Relaxed surfaces of ZnIr2S4 (Pnma)

Miller indices refer to the conventional cell with roughly a = 11.9 Å, b = 7.0 Å, c = 5.7 Å. A slab's termination, or an adsorbate's site, needn't be the most stable one. Unless it was free, the lattice is the bulk crystal's, which may come from another functional.

A (101) slab (16 Ir, 32 S and 8 Zn atoms), relaxed in r2SCAN:
56
Lattice="6.9734 0 0 0 13.3664 0 0 0 24.1918" pbc="T T F"
S 3.598 1.05 7.548
S 6.862 1.05 7.548
S 1.743 8.88 7.793
Zn 1.743 6.541 7.945
S 5.23 8.369 8.048
Zn 1.743 13.084 7.977
Ir 5.23 12.923 8.478
S 5.23 3.901 8.806
S 1.743 4.069 8.985
Ir 5.23 6.113 8.957
S 0.077 11.52 9.051
S 3.41 11.52 9.051
Ir 3.522 2.508 9.511
Ir 6.939 2.508 9.511
Ir 0.044 9.121 9.472
Ir 3.443 9.121 9.472
S 0.246 6.748 9.808
S 3.241 6.748 9.808
S 5.23 1.126 10.026
S 1.743 1.072 10.414
Ir 1.743 12.012 10.819
S 1.743 9.75 10.882
Ir 1.743 5.357 11.028
S 5.23 9.283 11.081
Zn 5.23 7.047 11.343
S 0.019 3.727 11.651
S 3.468 3.727 11.651
Zn 5.23 0.046 11.925
Zn 1.743 2.406 12.267
S 3.505 12.092 12.54
S 6.955 12.092 12.54
Zn 1.743 8.772 12.848
S 1.743 6.535 13.111
Ir 5.23 10.462 13.164
S 5.23 6.069 13.31
Ir 5.23 3.807 13.373
S 5.23 1.38 13.777
S 1.743 1.327 14.165
S 3.732 9.07 14.383
S 6.728 9.07 14.383
Ir 3.531 6.697 14.72
Ir 6.93 6.697 14.72
Ir 0.035 13.311 14.681
Ir 3.452 13.311 14.681
S 3.564 4.299 15.14
S 6.896 4.299 15.14
Ir 1.743 9.705 15.235
S 5.23 11.75 15.207
S 1.743 11.918 15.386
Ir 1.743 2.895 15.714
S 1.743 7.45 16.144
Zn 5.23 2.735 16.215
Zn 5.23 9.278 16.247
S 5.23 6.939 16.399
S 0.111 1.402 16.644
S 3.375 1.402 16.644

A (101) slab (16 Ir, 32 S and 8 Zn atoms), relaxed in r2SCAN:
56
Lattice="6.9734 0 0 0 13.3664 0 0 0 25.1423" pbc="T T F"
Zn 5.23 13.318 7.41
S 3.514 11.975 8.021
S 6.946 11.975 8.021
Zn 1.743 8.837 8.233
S 1.743 6.569 8.324
S 5.23 6.017 8.553
Ir 5.23 10.533 8.908
S 5.23 1.43 9.212
Ir 5.23 3.755 9.294
S 1.743 1.507 9.425
S 3.494 9.113 9.684
S 6.967 9.113 9.684
S 0.282 4.312 10.037
S 3.205 4.312 10.037
Ir 0.024 6.695 10.007
Ir 3.463 6.695 10.007
Ir 3.501 0.02 10.057
Ir 6.959 0.02 10.057
S 5.23 12.02 10.556
S 1.743 11.979 10.936
Ir 1.743 2.988 11.324
S 1.743 7.298 11.425
Ir 1.743 9.572 11.367
Zn 5.23 4.491 11.7
S 5.23 6.735 11.671
S 0.02 1.335 12.074
S 3.467 1.335 12.074
Zn 5.23 10.898 12.426
Zn 1.743 0.016 12.717
S 3.507 9.579 13.068
S 6.953 9.579 13.068
Zn 1.743 6.423 13.442
S 1.743 4.179 13.471
S 5.23 3.616 13.718
Ir 5.23 1.342 13.775
Ir 5.23 7.926 13.818
S 5.23 12.301 14.206
S 1.743 12.26 14.586
Ir 3.51 4.219 15.136
Ir 6.95 4.219 15.136
S 3.769 6.602 15.105
S 6.691 6.602 15.105
Ir 0.015 10.894 15.085
Ir 3.472 10.894 15.085
S 0.007 1.801 15.459
S 3.48 1.801 15.459
S 5.23 9.407 15.717
Ir 1.743 7.159 15.848
S 1.743 9.484 15.93
Ir 1.743 0.381 16.234
S 1.743 4.897 16.589
S 5.23 4.345 16.819
Zn 5.23 2.077 16.91
S 0.028 12.306 17.121
S 3.459 12.306 17.121
Zn 1.743 10.962 17.732

A (001) slab (16 Ir, 32 S and 8 Zn atoms), relaxed in r2SCAN:
56
Lattice="6.9734 0 0 0 12.0781 0 0 0 28.0549" pbc="T T F"
Zn 5.23 10.787 7.516
S 5.23 0.81 8.309
S 0.007 9.875 8.633
S 3.48 9.875 8.633
S 1.743 1.228 8.753
Ir 3.526 12.075 9.815
Ir 6.934 12.075 9.815
Zn 1.743 7.209 10.029
Ir 5.23 8.971 10.038
Ir 1.743 2.985 10.361
S 3.764 2.171 10.805
S 6.696 2.171 10.805
S 5.23 11.038 10.836
S 1.743 5.155 11.263
S 0.033 8.061 11.304
S 3.454 8.061 11.304
S 1.743 11.274 11.254
S 5.23 4.978 11.446
Zn 1.743 1.229 12.186
Ir 5.23 2.837 12.532
Ir 0.004 6.062 12.626
Ir 3.483 6.062 12.626
Ir 1.743 9.248 12.633
Zn 5.23 10.9 13.012
S 1.743 7.206 13.67
S 0.002 3.995 13.9
S 3.485 3.995 13.9
S 5.23 0.873 13.991
S 5.23 6.912 14.064
S 0.002 10.034 14.155
S 3.485 10.034 14.155
S 1.743 1.167 14.385
Zn 5.23 4.861 15.043
Ir 0.004 0.023 15.429
Ir 3.483 0.023 15.429
Ir 1.743 3.209 15.422
Ir 5.23 8.876 15.522
Zn 1.743 7.268 15.869
S 5.23 11.017 16.609
S 0.033 2.022 16.751
S 3.454 2.022 16.751
S 1.743 5.235 16.801
S 1.743 11.194 16.792
S 5.23 4.999 17.219
S 3.764 8.21 17.25
S 6.696 8.21 17.25
Ir 1.743 9.024 17.694
Zn 1.743 1.17 18.026
Ir 5.23 2.932 18.017
Ir 3.526 6.036 18.24
Ir 6.934 6.036 18.24
S 1.743 7.267 19.302
S 0.007 3.836 19.422
S 3.48 3.836 19.422
S 5.23 6.849 19.746
Zn 5.23 4.748 20.539
